Relaxed point defects in AlGa4As5 (I-4)

Each is one defect in a periodic cell, named by the atoms that it adds and removes. Nearby atoms may have rearranged, and its site needn't be the most stable one. Unless it was free, the lattice is the bulk crystal's, which may come from another functional.

One As vacancy (Al5As24Ga20, charge +3), relaxed in r2SCAN+rVV10:
49
Lattice="-4.4668 -4.4668 -8.4746 0 8.9335 -5.6498 8.9335 0 -5.6498" pbc="T T T"
Ga 1.753 3.549 -16.963
As 3.621 2.714 -15.573
As -0.002 4.463 -15.544
As 5.414 6.26 -15.517
Ga 2.337 1.081 -14.412
Ga -0.913 2.692 -14.153
Al -4.443 4.437 -14.119
Al 4.455 4.486 -14.102
As 2.664 -3.609 -12.752
As 6.299 3.616 -12.766
As 0.876 1.812 -12.683
As -2.678 3.547 -12.711
As 2.69 5.391 -12.707
Al -0.013 -0.02 -11.337
Ga -3.581 1.744 -11.35
Ga 1.785 3.629 -11.325
Ga -1.788 5.307 -11.311
Ga 7.166 5.414 -11.315
Ga 3.576 7.163 -11.275
Ga 3.39 -2.153 -11.008
Ga 5.548 2.159 -11.039
As -3.599 -2.715 -9.914
As 1.748 -0.86 -9.859
As -1.778 0.941 -9.903
As 7.175 0.859 -9.883
As 3.525 2.669 -9.891
As 0.005 4.465 -9.897
As 5.359 6.232 -9.9
Ga -2.329 -1.07 -8.76
Ga 0.89 -2.707 -8.472
Ga -0.824 2.681 -8.473
Ga 8.064 2.71 -8.51
Al 4.448 4.471 -8.481
Ga 0.897 6.247 -8.488
Ga 6.24 -0.865 -8.43
Ga 2.717 0.881 -8.438
As 0.925 1.789 -7.069
As 6.257 3.527 -7.076
As 2.678 5.364 -7.073
As -0.877 7.163 -7.091
As -0.884 -1.808 -7.016
As 4.474 0.002 -7.033
Al 0.036 0.024 -5.67
Ga 1.793 3.588 -5.674
Ga 5.319 1.801 -5.627
As -0.004 4.459 -4.28
As 1.776 -0.907 -4.241
As 3.543 2.675 -4.242
Ga 2.69 0.864 -2.852

One As vacancy (Al5As24Ga20, charge -3), loosely relaxed in r2SCAN+rVV10:
49
Lattice="-4.4668 -4.4668 -8.4746 0 8.9335 -5.6498 8.9335 0 -5.6498" pbc="T T T"
Ga 1.896 3.527 -16.823
As 0.038 4.469 -15.502
As 3.753 2.712 -15.34
As 5.405 6.056 -15.328
Ga 2.748 0.83 -14.134
Ga -0.879 2.672 -14.098
Al 5.352 4.017 -13.433
As 2.699 -3.608 -12.663
As 4.493 -0.09 -12.655
As 0.947 1.772 -12.706
As -2.681 3.585 -12.701
As 2.967 5.242 -12.742
Ga 5.255 2.091 -11.652
Ga 6.826 5.279 -11.661
Al 0.023 -0.029 -11.318
Ga -3.651 1.737 -11.342
Ga 1.833 3.631 -11.294
Ga -1.784 5.41 -11.268
Ga 3.581 7.119 -11.272
Ga 3.673 -1.891 -11.183
As 7.008 1.003 -10.065
As -1.778 0.878 -9.963
As -3.593 -2.657 -9.939
As 1.814 -0.924 -9.87
As 3.558 2.646 -9.873
As 0.019 4.477 -9.92
As 5.403 6.279 -9.825
Ga 6.228 -0.83 -8.591
Ga 8 2.696 -8.588
Ga -2.67 -0.873 -8.518
Ga -1.322 2.901 -8.492
Al 4.433 4.467 -8.495
Ga 0.845 6.297 -8.501
Ga 1.042 -2.738 -8.394
Ga 2.588 0.939 -8.442
As 0.687 1.88 -7.161
As -0.859 -1.797 -7.094
As 4.432 -0.004 -7.071
As 6.238 3.551 -7.08
As 2.651 5.379 -7.069
As -0.931 7.233 -7.097
Al -0.064 0.074 -5.696
Ga 5.363 1.756 -5.65
Ga 1.673 3.585 -5.69
As -0.187 4.524 -4.403
As 1.746 -0.853 -4.28
As 3.54 2.689 -4.289
Ga 2.698 0.895 -2.835
Al 0.011 0.019 -0.02

One As vacancy (Al5As24Ga20, charge +1), relaxed in r2SCAN+rVV10:
49
Lattice="-4.4668 -4.4668 -8.4746 0 8.9335 -5.6498 8.9335 0 -5.6498" pbc="T T T"
Ga 1.781 3.496 -16.915
As 3.606 2.626 -15.516
As 0.002 4.452 -15.541
As 5.389 6.249 -15.547
Ga -0.761 2.607 -14.133
Al 4.396 4.483 -14.143
Ga 3.185 0.664 -14.026
As 1.112 1.67 -12.755
As -2.596 3.549 -12.775
As 6.261 3.645 -12.787
As 2.7 -3.67 -12.743
As 2.616 5.407 -12.719
Ga 1.773 3.563 -11.351
Ga -1.777 5.376 -11.378
Al -0.01 0.015 -11.331
Ga -3.556 1.835 -11.349
Ga 7.175 5.4 -11.309
Ga 3.548 7.156 -11.278
Ga 3.398 -2.1 -11.08
Ga 5.484 2.07 -11.148
As -3.592 -2.62 -9.893
As 1.738 -0.873 -9.862
As -1.824 0.903 -9.91
As 7.152 0.862 -9.922
As 3.546 2.685 -9.871
As 0 4.483 -9.939
As 5.352 6.228 -9.899
Ga 0.761 -2.653 -8.46
Ga 6.228 -0.876 -8.471
Ga -0.894 2.691 -8.548
Ga 8.031 2.688 -8.511
Ga 0.909 6.253 -8.505
Ga -3.098 -0.655 -8.447
Ga 2.696 0.888 -8.449
Al 4.525 4.465 -8.431
As -1.114 -1.676 -7.137
As 0.877 1.803 -7.096
As 2.696 5.346 -7.08
As -0.883 7.16 -7.106
As 4.467 -0.008 -7.043
As 6.327 3.566 -7.014
Al -0.014 -0.012 -5.718
Ga 5.376 1.785 -5.654
Ga 1.792 3.57 -5.67
Al 0.074 8.923 -5.701
As 0.009 4.475 -4.263
As 1.758 -0.86 -4.241
As 3.584 2.673 -4.25
Ga 2.683 0.923 -2.816

One As vacancy (Al5As24Ga20, charge -1), relaxed in r2SCAN+rVV10:
49
Lattice="-4.4668 -4.4668 -8.4746 0 8.9335 -5.6498 8.9335 0 -5.6498" pbc="T T T"
Ga 1.804 3.468 -16.828
As -0.006 4.449 -15.486
As 3.54 2.486 -15.317
Al 4.438 4.54 -14.25
Al 4.465 -4.422 -14.147
Ga -0.889 2.612 -14.135
Ga 2.754 0.449 -13.7
As 6.256 3.657 -12.814
As 2.661 -3.661 -12.677
As 0.878 1.733 -12.667
As -2.694 3.543 -12.728
As 2.697 5.39 -12.711
Ga 3.378 -1.47 -11.743
Ga 5.57 1.493 -11.739
Ga -1.798 5.393 -11.351
Ga -3.635 1.813 -11.254
Ga 1.844 3.545 -11.338
Ga 7.172 5.372 -11.321
Ga 3.595 7.171 -11.269
Al -0.073 0.001 -11.233
As 5.233 -2.553 -10.129
As 3.718 2.517 -10.104
As 0.049 4.515 -9.957
As 1.767 -0.898 -9.92
As 7.205 0.913 -9.915
As 5.38 6.221 -9.875
As -1.835 0.95 -9.843
As -3.563 -2.449 -9.663
Ga 6.239 -0.911 -8.581
Ga 2.687 0.908 -8.555
Al 4.499 4.341 -8.568
Ga 0.895 -2.668 -8.475
Ga -0.862 2.773 -8.539
Ga 0.914 6.271 -8.493
Ga 8.066 2.684 -8.425
Ga -2.797 -0.428 -8.023
As -0.885 -1.727 -7.057
As 4.445 -0.043 -7.118
As 0.906 1.798 -7.106
As 2.708 5.293 -7.128
As -0.896 7.172 -7.11
As 6.231 3.502 -7.025
Ga 5.338 1.673 -5.656
Ga 1.792 3.561 -5.657
Al 0.08 0.003 -5.625
As 1.843 -0.824 -4.156
As 3.576 2.668 -4.22
As 0.006 4.468 -4.233
Ga 2.654 1.004 -2.686

One Ga vacancy (Al5As25Ga19, charge -3), loosely relaxed in r2SCAN+rVV10:
49
Lattice="-4.4668 -4.4668 -8.4746 0 8.9335 -5.6498 8.9335 0 -5.6498" pbc="T T T"
Ga 1.8 3.595 -16.935
As 5.351 6.253 -15.57
As 3.58 2.658 -15.535
As -0.002 4.493 -15.539
Ga -0.888 2.71 -14.119
Al 4.48 4.466 -14.144
Ga 2.762 0.851 -14.044
As 4.67 -0.114 -12.88
As 2.704 -3.568 -12.715
As 0.892 1.769 -12.709
As -2.694 3.586 -12.714
As 6.257 3.556 -12.719
As 2.686 5.359 -12.726
Ga 3.586 -1.675 -11.36
Ga 5.308 1.697 -11.376
Ga -1.736 5.45 -11.381
Ga 1.775 3.58 -11.304
Ga 7.159 5.343 -11.303
Ga 3.562 7.149 -11.293
Al -0.095 0.061 -11.231
Ga -3.47 1.763 -11.246
As 1.76 -0.897 -9.896
As 7.147 0.893 -9.911
As 3.575 2.671 -9.896
As -0.021 4.465 -9.898
As 5.364 6.254 -9.88
As -3.494 -2.484 -9.734
As -1.899 0.693 -9.725
Ga -0.938 2.603 -8.566
Ga 6.252 -0.896 -8.504
Ga 2.649 0.89 -8.478
Al 4.475 4.453 -8.47
Ga 0.893 6.245 -8.488
Ga 0.82 -2.627 -8.398
Ga 8.109 2.609 -8.422
As -1.088 -1.686 -7.228
As 4.463 0.002 -7.064
As 0.861 1.778 -7.061
As 6.265 3.574 -7.059
As 2.683 5.352 -7.053
As -0.892 7.153 -7.061
Al -0.045 -0.094 -5.714
Ga 5.361 1.797 -5.635
Ga 1.768 3.558 -5.638
As 1.771 -0.877 -4.236
As 3.568 2.681 -4.214
As -0.004 4.463 -4.209
Ga 2.58 0.935 -2.753
Al 0.04 0.076 -0.074

One Al vacancy (Al4As25Ga20, charge -3), loosely relaxed in r2SCAN+rVV10:
49
Lattice="-4.4668 -4.4668 -8.4746 0 8.9335 -5.6498 8.9335 0 -5.6498" pbc="T T T"
Ga 1.804 3.681 -17.016
As 3.57 2.679 -15.577
As 5.362 6.251 -15.558
As -0.013 4.459 -15.545
Al 4.469 4.458 -14.156
Ga 2.691 0.897 -14.144
Ga -0.971 2.731 -14.056
As 2.887 -3.685 -12.879
As -2.881 3.678 -12.884
As 4.472 -0.021 -12.721
As 0.89 1.79 -12.722
As 6.252 3.576 -12.711
As 2.686 5.358 -12.715
Ga 3.529 -1.875 -11.377
Ga -3.518 1.868 -11.389
Ga -1.828 5.262 -11.369
Ga 7.196 5.437 -11.379
Al -0.002 0 -11.304
Ga 5.377 1.764 -11.302
Ga 1.778 3.575 -11.294
Ga 3.581 7.157 -11.284
As 1.793 -0.908 -9.897
As -1.8 0.883 -9.901
As 7.155 0.89 -9.86
As 3.582 2.678 -9.883
As -0.011 4.473 -9.885
As 5.386 6.254 -9.89
As -3.684 -2.896 -9.721
Ga -2.729 -0.975 -8.564
Ga 0.866 -2.686 -8.475
Ga 2.699 0.871 -8.468
Ga -0.895 2.669 -8.485
Al 4.481 4.482 -8.466
Ga 6.331 -0.962 -8.428
Ga 8.142 2.658 -8.41
Ga 0.797 6.293 -8.41
As -0.921 -1.791 -7.062
As 4.495 -0.003 -7.057
As 0.9 1.778 -7.056
As 6.255 3.553 -7.059
As 2.682 5.38 -7.072
As -0.8 7.349 -6.907
Al -0.007 -0.014 -5.64
Ga 5.445 1.746 -5.566
Ga 1.793 3.601 -5.648
As 1.784 -0.894 -4.217
As 3.574 2.665 -4.235
As -0.009 4.471 -4.236
Ga 2.595 0.951 -2.753

One interstitial Ga atom (Al5As25Ga21, charge +3), relaxed in r2SCAN+rVV10:
51
Lattice="-4.4668 -4.4668 -8.4746 0 8.9335 -5.6498 8.9335 0 -5.6498" pbc="T T T"
Al 4.465 4.469 -19.656
Ga 1.8 3.59 -16.933
As 5.353 6.224 -15.568
As 3.565 2.675 -15.536
As 0.023 4.444 -15.508
Ga 2.663 0.914 -14.138
Ga -0.88 2.678 -14.103
Al 4.447 4.468 -14.14
As 6.264 3.579 -12.755
As 2.659 -3.56 -12.685
As 4.437 -0.018 -12.722
As 0.898 1.778 -12.712
As -2.66 3.551 -12.696
As 2.657 5.335 -12.727
Ga 5.234 1.857 -11.398
Ga 3.682 7.078 -11.418
Ga 3.562 -1.785 -11.282
Al 0.014 0.001 -11.306
Ga -3.589 1.808 -11.279
Ga 1.784 3.556 -11.31
Ga -1.79 5.342 -11.302
Ga 7.083 5.246 -11.202
As -3.563 -2.657 -9.851
As 1.785 -0.892 -9.892
As -1.781 0.904 -9.918
As 7.117 0.908 -9.918
As 3.561 2.685 -9.874
As -0.013 4.432 -9.913
As 5.349 6.273 -9.859
Ga 0.906 -2.668 -8.5
Ga 6.126 -0.929 -8.486
Ga 2.668 0.886 -8.5
Ga -0.879 2.664 -8.492
Ga 7.993 2.8 -8.464
Al 4.459 4.466 -8.474
Ga 0.936 6.122 -8.478
Ga -2.612 -0.75 -8.389
As -0.894 -1.836 -7.08
As 0.907 1.803 -7.089
As 4.441 0.045 -7.047
As 6.219 3.582 -7.036
As 2.709 5.357 -7.032
As -0.908 7.129 -7.045
Al -0.001 -0.003 -5.766
Ga 1.788 3.567 -5.672
Ga 5.369 1.794 -5.626
As 1.807 -0.919 -4.263
As 3.572 2.705 -4.26
As 0.038 4.487 -4.247
Ga 0.012 0.005 -2.826
Ga 2.803 0.93 -2.821

One interstitial Ga atom (Al5As25Ga21, charge +1), relaxed in r2SCAN+rVV10:
51
Lattice="-4.4668 -4.4668 -8.4746 0 8.9335 -5.6498 8.9335 0 -5.6498" pbc="T T T"
Ga 1.792 3.568 -16.955
As 5.312 6.243 -15.57
As 3.567 2.674 -15.541
As 0.021 4.452 -15.528
Ga 2.688 0.893 -14.133
Ga -0.835 2.671 -14.119
Al 4.449 4.462 -14.131
As -2.732 3.448 -12.789
As 2.676 -3.579 -12.712
As 4.471 0.008 -12.726
As 0.921 1.783 -12.703
As 6.233 3.588 -12.722
As 2.684 5.368 -12.716
Ga -1.858 5.238 -11.456
Ga 3.546 -1.759 -11.333
Al 0 0.019 -11.29
Ga -3.6 1.747 -11.281
Ga 5.335 1.807 -11.327
Ga 1.812 3.572 -11.321
Ga 7.143 5.339 -11.292
Ga 3.582 7.128 -11.284
As -3.563 -2.685 -9.892
As 1.783 -0.88 -9.887
As -1.786 0.907 -9.89
As 7.11 0.925 -9.892
As 3.575 2.682 -9.896
As 0.016 4.455 -9.908
As 5.372 6.249 -9.884
Ga 0.913 -2.681 -8.497
Ga -2.698 -0.873 -8.506
Ga 2.651 0.922 -8.494
Ga -0.929 2.702 -8.476
Ga 8.048 2.68 -8.468
Al 4.521 4.436 -8.492
Ga 6.092 -0.821 -8.394
Ga 1.044 6.2 -8.368
As -0.898 -1.782 -7.125
As 0.891 1.853 -7.089
As 4.368 0.058 -6.988
As 6.278 3.56 -7.049
As 2.795 5.298 -7.006
As -0.918 7.135 -7.048
Al 8.911 0.013 -5.671
Al 0.026 0.073 -5.708
Ga 5.362 1.821 -5.616
Ga 1.8 3.567 -5.612
Ga -0.918 -1.834 -4.225
As 1.829 -0.874 -4.22
As 3.578 2.687 -4.205
As -0.004 4.449 -4.238
Ga 2.716 0.905 -2.792

One interstitial Al atom (Al6As25Ga20, charge +3), relaxed in r2SCAN+rVV10:
51
Lattice="-4.4668 -4.4668 -8.4746 0 8.9335 -5.6498 8.9335 0 -5.6498" pbc="T T T"
Al 4.465 4.47 -19.65
Ga 1.799 3.59 -16.932
As 5.355 6.225 -15.561
As 3.565 2.678 -15.534
As 0.019 4.446 -15.511
Ga 2.667 0.914 -14.135
Ga -0.879 2.679 -14.104
Al 4.448 4.467 -14.134
As 2.659 -3.558 -12.683
As 4.439 -0.021 -12.721
As 0.898 1.779 -12.711
As -2.657 3.554 -12.693
As 6.264 3.578 -12.748
As 2.657 5.337 -12.724
Ga 5.245 1.846 -11.394
Ga 3.676 7.081 -11.409
Ga 3.564 -1.784 -11.278
Al 0.014 0.003 -11.306
Ga -3.59 1.811 -11.279
Ga 1.785 3.556 -11.308
Ga -1.788 5.347 -11.299
Ga 7.088 5.259 -11.212
As -3.57 -2.673 -9.867
As 1.784 -0.892 -9.891
As -1.784 0.901 -9.919
As 7.131 0.902 -9.911
As 3.565 2.683 -9.876
As -0.012 4.433 -9.91
As 5.352 6.274 -9.859
Ga 0.905 -2.669 -8.499
Ga 6.127 -0.927 -8.483
Ga 2.67 0.886 -8.501
Ga -0.885 2.664 -8.491
Ga 7.995 2.801 -8.468
Al 4.461 4.465 -8.477
Ga 0.934 6.124 -8.474
Ga -2.625 -0.767 -8.405
As -0.899 -1.835 -7.085
As 0.906 1.804 -7.091
As 4.441 0.043 -7.046
As 6.224 3.585 -7.039
As 2.709 5.355 -7.034
As -0.903 7.14 -7.047
Al -0.002 -0.004 -5.775
Ga 1.788 3.565 -5.67
Ga 5.372 1.796 -5.63
As 1.796 -0.914 -4.259
As 3.574 2.705 -4.259
As 0.037 4.491 -4.248
Al 0.006 -0.001 -2.831
Ga 2.801 0.928 -2.827
